Relaxed structures from a DFT study of interstitial F in amorphous In-Zn oxide (In:Zn = 5:1)

They can include metastable forms and reference structures, such as a clean host or a free molecule. Learned potentials proposed many of the starting structures, and made any amorphous part.

A periodic cell (FIn60O102Zn12, charge -1), relaxed in r2SCAN:
175
Lattice="13.2377 0 0 0 13.2377 0 0 0 13.2377" pbc="T T T"
O 9.68 0.85 0.103
O 12.067 4.177 0.076
In 3.155 5.552 0.12
O 5.141 6.343 0.077
O 0.334 9.558 0.051
O 4.67 11.704 0.125
O 11.238 7.24 0.155
In 5.771 8.311 0.225
In 3.165 13.095 0.235
In 12.994 6.042 0.502
O 12.674 0.601 0.637
O 7.008 1.93 0.569
In 7.799 0 0.669
O 3.663 9.072 0.794
O 1.726 7.035 0.892
In 13.136 2.649 1.04
In 8.905 7.068 0.989
In 11.589 9.287 1.041
Zn 0.752 11.321 1.015
F 1.519 4.512 1.064
O 9.19 11.597 1.115
O 4.288 3.977 1.293
O 7.581 4.449 1.327
In 10.949 12.878 1.253
O 4.111 1.221 1.358
O 6.263 9.55 1.811
In 5.739 5.433 1.864
O 9.43 8.95 1.886
O 12.228 11.245 1.958
O 2.415 11.84 1.97
In 4.624 10.931 2.077
O 6.717 12.079 2.136
O 7.145 7.022 2.276
In 2.863 8.071 2.477
O 1.251 2.49 2.636
In 7.379 2.869 2.646
In 8.135 10.516 2.643
O 11.743 2.806 2.686
O 12.851 5.619 2.652
In 3.571 2.486 2.849
O 9.749 6.254 2.778
O 12.002 8.512 2.838
O 8.199 0.942 2.981
O 4.349 6.678 3.046
O 11.178 0.248 3.246
In 10.906 4.596 3.158
In 1.215 4.453 3.546
O 5.639 2.026 3.583
In 5.908 8.344 3.551
O 4.11 9.432 3.652
In 6.353 0.074 3.765
O 6.31 4.606 3.757
O 9.015 3.606 3.876
In 10.19 8.452 3.853
O 1.518 8.719 3.866
O 4.575 12.148 3.888
In 2.436 12.573 3.938
In 12.894 1.585 3.998
In 8.008 5.808 3.976
In 13.182 7.358 4.017
In 11.805 11.659 4.103
In 9.744 1.49 4.229
O 3.265 4.092 4.237
O 9.887 10.618 4.188
O 2.919 1.256 4.418
O 7.374 9.638 4.477
O 0.362 12.955 4.551
O 1.217 6.022 4.888
In 4.63 5.67 5.007
O 6.34 7.044 5.128
O 0.58 3.142 5.185
O 11.222 5.053 5.162
O 9.043 7.239 5.188
Zn 5.68 2.821 5.339
O 11.685 7.981 5.382
O 11.31 2.132 5.5
In 2.808 9.279 5.466
O 6.888 12.309 5.538
O 2.398 11.359 5.632
Zn 4.946 11.501 5.717
O 9.913 13.133 5.677
In 2.512 2.657 5.907
O 12.423 11.013 5.989
In 8.82 11.386 6.003
O 7.346 1.946 6.086
O 3.562 7.147 6.225
In 7.594 8.401 6.223
In 12.305 3.835 6.411
O 5.767 4.507 6.437
In 10.554 6.451 6.475
O 4.636 9.834 6.619
O 4.449 2.149 6.701
In 0.78 12.252 6.714
In 1.684 6.204 6.916
O 1.169 8.584 6.863
In 12.363 9.217 6.935
In 7.89 3.647 7.105
O 9.104 9.577 7.115
In 10.548 1.126 7.244
O 2.646 4.34 7.171
In 6.784 0.336 7.327
O 1.678 0.997 7.256
O 8.88 5.439 7.437
O 12.878 5.557 7.426
Zn 4.825 8 7.443
O 4.884 12.578 7.507
Zn 3.572 0.734 7.778
O 12.309 0.068 7.945
O 8.475 12.436 7.876
O 11.273 7.633 7.999
O 6.686 7.835 8.021
In 4.53 3.857 8.104
O 9.212 2.413 8.236
O 11.878 2.786 8.159
O 1.488 11.136 8.434
Zn 4.756 10.784 8.519
In 0.321 1.744 8.776
In 1.896 9.051 8.797
O 6.772 4.03 8.912
In 7.473 6.083 8.924
O 11.727 10.158 8.853
O 1.384 6.933 8.999
O 3.938 8.858 9.021
In 9.994 8.952 9.023
O 3.9 2.098 9.301
In 12.56 6.434 9.323
O 4.122 5.453 9.427
In 11.428 12.115 9.382
Zn 10.38 3.356 9.496
O 6.697 0.725 9.561
O 6.384 10.677 9.672
O 1.114 3.554 9.837
O 8.913 7.343 9.938
In 8.008 12.099 9.887
Zn 7.327 2.52 10.076
Zn 4.847 0.581 10.167
O 1.405 0.672 10.213
O 3.961 11.978 10.212
O 11.221 4.992 10.251
In 2.203 5.475 10.329
Zn 4.461 7.618 10.423
O 8.903 10.117 10.405
In 1.831 11.806 10.395
O 9.868 12.966 10.355
O 6.255 6.724 10.541
In 7.219 8.689 10.522
O 11.717 7.968 10.593
O 11.905 1.865 10.835
O 1.467 9.613 10.807
O 12.819 11.871 10.882
In 2.575 2.391 10.97
Zn 5.272 5.026 11.017
O 9.025 2.868 11.052
In 12.577 9.771 11.305
In 12.79 3.784 11.369
Zn 10.119 1.26 11.533
O 0.414 5.754 11.549
In 10.367 6.595 11.475
O 3.024 7.041 11.614
O 5.344 9.09 11.6
In 5.412 11.176 11.553
O 6.266 3.512 11.669
O 3.415 4.213 11.767
In 0.024 0.504 11.906
O 4.057 1.144 11.902
O 7.415 11.962 12.077
O 1.006 2.371 12.448
O 1.555 12.264 12.546
O 8.914 5.728 12.605
In 2.128 8.629 12.639
O 10.961 10.249 12.551
In 8.921 10.428 12.57
In 8.123 3.765 12.714
O 7.881 8.57 12.701
In 5.075 2.508 13.166

A periodic cell (FIn60O102Zn12, charge -1), relaxed in HSE06:
175
Lattice="13.2377 0 0 0 13.2377 0 0 0 13.2377" pbc="T T T"
O 9.671 0.795 0.108
O 12.098 4.16 0.094
In 3.158 5.55 0.11
O 5.119 6.365 0.112
O 0.341 9.559 0.051
O 4.664 11.705 0.133
O 11.279 7.237 0.154
In 3.172 13.099 0.23
In 5.758 8.312 0.25
In 13.012 6.021 0.515
O 12.635 0.597 0.598
O 7.003 1.901 0.58
In 7.797 13.221 0.679
O 3.644 9.077 0.797
O 1.742 7.03 0.895
In 13.13 2.619 1.042
In 8.915 7.074 1
In 11.608 9.266 1.047
Zn 0.76 11.331 1.001
F 1.571 4.521 1.129
O 9.189 11.571 1.124
O 4.311 3.972 1.285
O 7.559 4.426 1.308
In 10.941 12.869 1.271
O 4.087 1.234 1.353
O 6.246 9.554 1.814
In 5.74 5.426 1.867
O 9.436 8.934 1.92
O 12.232 11.243 1.952
O 2.416 11.856 1.97
In 4.61 10.931 2.08
O 6.725 12.073 2.14
O 7.14 7.024 2.251
In 2.876 8.059 2.472
O 1.237 2.482 2.632
In 7.391 2.856 2.639
In 8.126 10.506 2.638
O 11.746 2.789 2.684
O 12.845 5.613 2.655
O 9.734 6.197 2.75
In 3.585 2.493 2.847
O 12.005 8.535 2.859
O 8.194 0.933 2.996
O 4.358 6.678 3.05
In 10.9 4.566 3.164
O 11.17 0.22 3.262
In 1.214 4.448 3.527
In 5.901 8.344 3.538
O 5.655 2.029 3.598
O 4.106 9.426 3.643
In 6.35 0.073 3.753
O 9.033 3.552 3.849
O 6.341 4.611 3.75
In 8.007 5.83 3.945
In 10.203 8.505 3.878
O 1.535 8.666 3.87
O 4.576 12.145 3.882
In 2.441 12.581 3.936
In 12.901 1.584 3.994
In 13.174 7.345 4.011
In 11.846 11.64 4.078
In 9.753 1.479 4.226
O 3.26 4.1 4.215
O 9.896 10.647 4.208
O 2.916 1.262 4.395
O 7.368 9.633 4.454
O 0.365 12.96 4.534
O 1.169 5.992 4.896
In 4.637 5.68 4.999
O 6.349 7.046 5.092
O 9.054 7.253 5.149
O 0.585 3.14 5.165
O 11.185 5.038 5.167
Zn 5.693 2.835 5.361
O 11.692 7.981 5.382
O 11.337 2.14 5.476
In 2.796 9.282 5.458
O 6.889 12.323 5.523
O 2.366 11.349 5.604
Zn 4.977 11.493 5.711
O 9.843 13.205 5.742
In 2.505 2.663 5.874
O 12.436 11.011 5.971
In 8.821 11.413 6.008
O 7.308 1.972 6.184
O 3.543 7.141 6.211
In 7.598 8.396 6.185
In 12.332 3.858 6.382
O 5.71 4.527 6.442
In 10.54 6.456 6.453
O 4.603 9.84 6.608
O 4.407 2.169 6.686
In 0.784 12.239 6.711
In 1.676 6.201 6.904
O 1.156 8.6 6.883
In 12.354 9.223 6.93
O 9.089 9.578 7.076
O 1.681 0.979 7.233
In 10.63 1.18 7.23
In 7.929 3.634 7.176
O 2.586 4.323 7.168
In 6.788 0.315 7.344
O 8.851 5.463 7.401
O 12.857 5.586 7.394
Zn 4.808 8.011 7.428
O 4.892 12.579 7.511
Zn 3.579 0.742 7.758
O 8.389 12.348 7.893
O 12.318 0.07 7.96
O 11.231 7.645 7.982
O 6.677 7.821 7.953
O 11.964 2.8 8.128
In 4.477 3.861 8.076
O 9.305 2.435 8.244
O 1.478 11.136 8.446
Zn 4.763 10.786 8.531
In 0.382 1.757 8.749
In 1.885 9.05 8.808
O 11.671 10.169 8.812
O 6.794 4.06 8.928
In 7.466 6.117 8.894
O 1.359 6.921 9
O 3.921 8.861 9.014
In 9.945 8.974 8.979
O 3.887 2.095 9.297
In 12.531 6.452 9.268
O 4.098 5.428 9.412
In 11.434 12.114 9.379
O 6.703 0.731 9.578
Zn 10.473 3.3 9.56
O 6.374 10.662 9.711
O 1.13 3.553 9.856
O 8.913 7.357 9.934
In 7.995 12.085 9.908
Zn 7.312 2.535 10.105
Zn 4.844 0.588 10.173
O 1.391 0.676 10.212
O 3.956 11.981 10.242
O 11.272 5.013 10.267
In 2.198 5.488 10.339
O 9.864 12.951 10.337
Zn 4.464 7.655 10.435
O 8.896 10.104 10.417
In 1.826 11.81 10.399
O 6.247 6.741 10.51
O 11.76 7.959 10.586
In 7.241 8.673 10.594
O 11.87 1.913 10.846
O 1.46 9.614 10.812
O 12.808 11.861 10.886
In 2.581 2.398 10.981
Zn 5.266 5.009 10.969
O 9.016 2.868 11.081
In 12.581 9.763 11.321
In 12.828 3.795 11.394
Zn 10.092 1.241 11.544
In 10.402 6.613 11.475
O 0.482 5.721 11.638
O 3.028 7.055 11.607
O 5.362 9.089 11.632
In 5.408 11.167 11.57
O 6.266 3.526 11.685
O 3.409 4.226 11.763
In 0.012 0.517 11.884
O 4.061 1.167 11.911
O 7.416 11.946 12.09
O 1.004 2.357 12.449
O 1.556 12.294 12.538
O 8.947 5.758 12.608
In 2.121 8.614 12.646
O 10.958 10.199 12.56
In 8.931 10.433 12.574
In 8.121 3.814 12.697
O 7.886 8.585 12.732
In 5.095 2.501 13.183

A periodic cell (In60O102Zn12), relaxed in r2SCAN:
174
Lattice="13.2377 0 0 0 13.2377 0 0 0 13.2377" pbc="T T T"
O 9.716 0.833 0.121
O 5.077 6.27 0.1
O 0.343 9.423 0.112
O 4.661 11.672 0.143
O 12.155 4.143 0.168
O 11.189 7.27 0.212
In 5.725 8.252 0.229
In 3.167 13.065 0.217
In 3.095 5.238 0.396
In 12.928 6.082 0.49
O 7.049 1.883 0.57
O 12.769 0.71 0.714
In 7.827 13.195 0.712
O 3.621 8.996 0.815
In 0.166 2.694 1.037
O 1.753 6.793 0.961
In 8.958 7.047 1.019
Zn 0.811 11.22 0.996
In 11.561 9.304 1.101
O 9.215 11.585 1.149
O 4.009 1.263 1.317
O 4.558 3.909 1.312
O 7.674 4.434 1.32
In 11.017 12.935 1.261
O 1.863 3.844 1.747
O 6.232 9.505 1.807
In 5.869 5.428 1.871
O 9.44 8.925 1.943
O 12.264 11.307 1.878
O 2.436 11.789 1.969
In 4.604 10.916 2.101
O 6.664 12.024 2.154
O 7.189 7.031 2.301
In 2.904 7.991 2.503
In 7.453 2.814 2.605
O 12.77 5.804 2.642
In 8.115 10.497 2.641
In 3.617 2.636 2.777
O 9.786 6.225 2.834
O 12.57 3.067 2.92
O 8.159 0.837 2.991
O 12.014 8.874 3.029
O 4.404 6.611 3.067
In 11.003 4.551 3.154
O 11.25 0.286 3.268
O 5.604 2.017 3.55
O 9.335 3.301 3.536
In 1.097 4.507 3.591
In 5.914 8.342 3.569
O 4.124 9.425 3.667
In 6.325 0.061 3.77
O 6.527 4.517 3.789
O 1.56 8.732 3.843
O 2.222 1.478 3.936
In 10.165 8.499 3.938
O 4.494 12.248 3.917
In 2.388 12.611 3.9
In 8.035 5.9 4.007
In 13.167 7.468 4.004
In 11.835 11.533 4.04
In 12.936 1.476 4.23
O 9.855 10.659 4.196
In 9.722 1.349 4.274
O 3.295 4.089 4.309
O 7.395 9.609 4.492
O 0.33 12.801 4.584
O 1.161 6.075 4.897
In 4.607 5.673 5.062
O 6.335 7.02 5.132
O 11.046 4.917 5.216
Zn 5.705 2.85 5.296
O 0.584 3.192 5.261
O 9.041 7.266 5.254
O 11.671 7.909 5.418
In 2.81 9.29 5.481
O 6.84 12.297 5.546
O 11.342 2.046 5.561
O 2.447 11.402 5.635
O 9.887 13.1 5.737
In 2.507 2.687 5.849
Zn 4.847 11.546 5.753
O 12.399 10.934 5.987
In 8.772 11.367 6.009
O 7.347 1.954 6.073
O 3.537 7.153 6.232
In 7.554 8.394 6.267
O 4.376 2.057 6.531
In 12.244 3.797 6.46
O 5.728 4.48 6.455
In 10.549 6.406 6.512
O 4.636 9.835 6.623
In 0.755 12.171 6.731
In 1.653 6.189 6.926
O 1.166 8.567 6.877
In 12.349 9.167 6.972
In 7.882 3.631 7.142
O 9.075 9.573 7.127
O 1.651 0.976 7.183
O 2.655 4.347 7.178
In 6.778 0.329 7.324
In 10.537 1.072 7.312
O 12.815 5.552 7.413
O 8.846 5.434 7.473
Zn 4.792 8.003 7.457
O 4.873 12.578 7.551
Zn 3.533 0.715 7.725
O 8.442 12.412 7.884
O 12.321 0.024 7.967
O 11.237 7.618 8.036
O 6.64 7.805 8.04
In 4.513 3.851 8.124
O 9.216 2.402 8.241
O 11.878 2.749 8.222
Zn 4.748 10.762 8.546
O 1.462 11.092 8.452
In 0.347 1.715 8.768
In 1.869 9.006 8.835
O 6.748 4.002 8.909
O 11.726 10.122 8.898
In 7.424 6.062 8.961
O 1.36 6.883 9.018
O 3.917 8.858 9.027
In 9.955 8.965 9.015
O 3.907 2.064 9.233
In 12.539 6.405 9.327
In 11.447 12.081 9.423
Zn 10.361 3.349 9.515
O 4.125 5.373 9.528
O 6.694 0.719 9.555
O 6.385 10.663 9.698
O 1.123 3.544 9.857
O 8.892 7.349 9.937
In 8.004 12.097 9.902
Zn 4.835 0.508 10.101
Zn 7.282 2.518 10.105
O 1.416 0.645 10.213
O 3.946 11.925 10.22
O 11.222 4.971 10.288
O 9.869 12.99 10.315
In 2.208 5.466 10.41
Zn 4.459 7.628 10.423
O 8.909 10.122 10.431
In 1.818 11.767 10.411
O 6.25 6.728 10.587
O 11.749 7.918 10.636
In 7.221 8.684 10.572
O 1.447 9.58 10.842
O 11.922 1.845 10.912
In 2.62 2.37 10.931
O 12.813 11.853 10.941
O 9.021 2.845 11.047
Zn 5.219 5.109 11.23
In 12.579 9.731 11.342
In 12.787 3.762 11.391
Zn 10.12 1.243 11.54
In 10.333 6.622 11.458
O 0.413 5.723 11.63
O 3.042 7.026 11.588
O 5.338 9.082 11.625
In 5.417 11.164 11.575
O 6.274 3.523 11.681
In 0.046 0.499 11.944
O 4.088 1.088 11.852
O 3.392 4.159 11.887
O 7.427 11.956 12.1
O 1.088 2.36 12.422
O 8.931 5.732 12.608
O 10.964 10.211 12.574
In 8.924 10.418 12.594
O 1.544 12.229 12.562
In 8.147 3.769 12.697
In 2.116 8.491 12.659
O 7.885 8.557 12.733
In 5.134 2.413 13.125

A periodic cell (In60O102Zn12), relaxed in HSE06:
174
Lattice="13.2377 0 0 0 13.2377 0 0 0 13.2377" pbc="T T T"
O 9.708 0.766 0.123
O 5.049 6.272 0.128
O 0.351 9.424 0.113
O 4.649 11.672 0.148
O 12.158 4.135 0.174
O 11.22 7.272 0.215
In 3.172 13.071 0.213
In 5.701 8.235 0.257
In 3.08 5.204 0.417
In 12.934 6.06 0.508
O 7.036 1.838 0.595
O 12.731 0.719 0.679
In 7.824 13.17 0.721
O 3.6 8.987 0.812
In 0.155 2.685 1.03
O 1.77 6.777 0.972
In 8.975 7.056 1.025
Zn 0.82 11.23 0.983
In 11.576 9.287 1.112
O 9.208 11.555 1.16
O 3.987 1.271 1.318
O 4.552 3.9 1.322
O 7.641 4.401 1.287
In 11.016 12.919 1.272
O 1.85 3.831 1.747
O 6.212 9.504 1.801
In 5.867 5.411 1.872
O 12.269 11.302 1.877
O 9.453 8.91 1.988
O 2.437 11.803 1.97
In 4.596 10.917 2.101
O 6.667 12.013 2.161
O 7.176 7.029 2.261
In 2.911 7.978 2.495
In 7.479 2.8 2.596
O 12.767 5.794 2.648
In 8.101 10.481 2.632
In 3.64 2.628 2.794
O 9.762 6.151 2.79
O 12.575 3.05 2.91
O 8.151 0.824 3.015
O 12.023 8.879 3.039
O 4.409 6.608 3.07
In 11.001 4.525 3.155
O 11.252 0.249 3.277
O 9.383 3.226 3.476
O 5.621 2.021 3.574
In 1.101 4.503 3.58
In 5.901 8.341 3.55
O 4.117 9.418 3.65
In 6.317 0.06 3.759
O 6.58 4.507 3.771
O 2.26 1.471 3.946
O 1.574 8.672 3.853
O 4.496 12.238 3.91
In 2.398 12.616 3.899
In 8.029 5.934 3.971
In 13.157 7.452 4.005
In 10.18 8.571 3.976
In 11.874 11.519 4.026
In 12.941 1.474 4.22
O 9.867 10.696 4.223
In 9.736 1.317 4.265
O 3.29 4.101 4.294
O 7.388 9.6 4.461
O 0.341 12.815 4.57
O 1.109 6.044 4.912
In 4.596 5.691 5.06
O 6.342 7.02 5.088
O 0.592 3.182 5.233
O 11.027 4.909 5.213
O 9.056 7.28 5.211
Zn 5.727 2.871 5.324
O 11.676 7.922 5.42
O 11.365 2.057 5.531
In 2.798 9.294 5.471
O 6.841 12.315 5.533
O 2.419 11.389 5.61
Zn 4.878 11.539 5.747
In 2.51 2.699 5.827
O 9.826 13.165 5.808
O 12.426 10.933 5.968
In 8.767 11.394 6.019
O 7.317 1.981 6.171
O 3.514 7.151 6.222
In 7.557 8.385 6.224
In 12.275 3.821 6.424
O 4.353 2.087 6.534
O 5.666 4.512 6.456
In 10.541 6.413 6.488
O 4.607 9.837 6.602
In 0.769 12.164 6.73
In 1.643 6.189 6.921
O 1.154 8.584 6.9
In 12.345 9.179 6.972
O 9.056 9.57 7.082
O 1.659 0.961 7.17
In 7.945 3.613 7.213
O 2.6 4.336 7.178
In 6.777 0.314 7.342
In 10.631 1.127 7.294
O 8.826 5.457 7.434
O 12.789 5.581 7.382
Zn 4.775 8.021 7.441
O 4.876 12.579 7.55
Zn 3.545 0.73 7.715
O 8.345 12.321 7.901
O 12.334 0.027 7.983
O 11.2 7.634 8.018
O 6.631 7.783 7.963
In 4.47 3.855 8.101
O 11.971 2.764 8.181
O 9.319 2.416 8.253
O 1.452 11.098 8.466
Zn 4.755 10.772 8.561
In 0.412 1.731 8.742
In 1.859 9.009 8.848
O 6.776 4.028 8.916
In 7.416 6.091 8.924
O 11.664 10.138 8.855
O 1.334 6.875 9.015
O 3.902 8.876 9.014
In 9.903 8.987 8.967
O 3.894 2.068 9.239
In 12.512 6.426 9.276
In 11.45 12.085 9.421
O 4.104 5.34 9.523
O 6.695 0.726 9.572
Zn 10.462 3.288 9.582
O 6.373 10.649 9.739
O 1.138 3.548 9.877
O 8.894 7.359 9.93
In 7.988 12.08 9.921
Zn 4.831 0.522 10.119
Zn 7.26 2.533 10.132
O 1.401 0.654 10.218
O 11.269 4.993 10.298
O 3.941 11.935 10.255
O 9.86 12.966 10.305
In 2.204 5.487 10.422
Zn 4.472 7.68 10.426
O 8.9 10.104 10.44
In 1.812 11.777 10.416
O 6.243 6.744 10.553
O 11.794 7.91 10.635
In 7.253 8.661 10.651
O 1.433 9.591 10.844
O 11.88 1.898 10.916
In 2.624 2.386 10.948
O 12.798 11.851 10.945
O 9.009 2.844 11.071
Zn 5.201 5.102 11.203
In 12.821 3.78 11.41
In 12.581 9.728 11.361
Zn 10.087 1.222 11.549
In 10.364 6.64 11.452
O 3.036 7.073 11.543
In 5.413 11.15 11.593
O 6.268 3.532 11.705
O 0.476 5.696 11.715
O 5.369 9.076 11.662
In 0.028 0.518 11.922
O 4.088 1.12 11.869
O 3.373 4.182 11.893
O 7.427 11.935 12.114
O 1.077 2.353 12.421
O 8.963 5.764 12.604
O 10.966 10.176 12.589
In 8.938 10.423 12.596
O 1.541 12.264 12.556
In 8.149 3.826 12.668
In 2.105 8.472 12.664
O 7.906 8.567 12.767
In 5.154 2.403 13.155
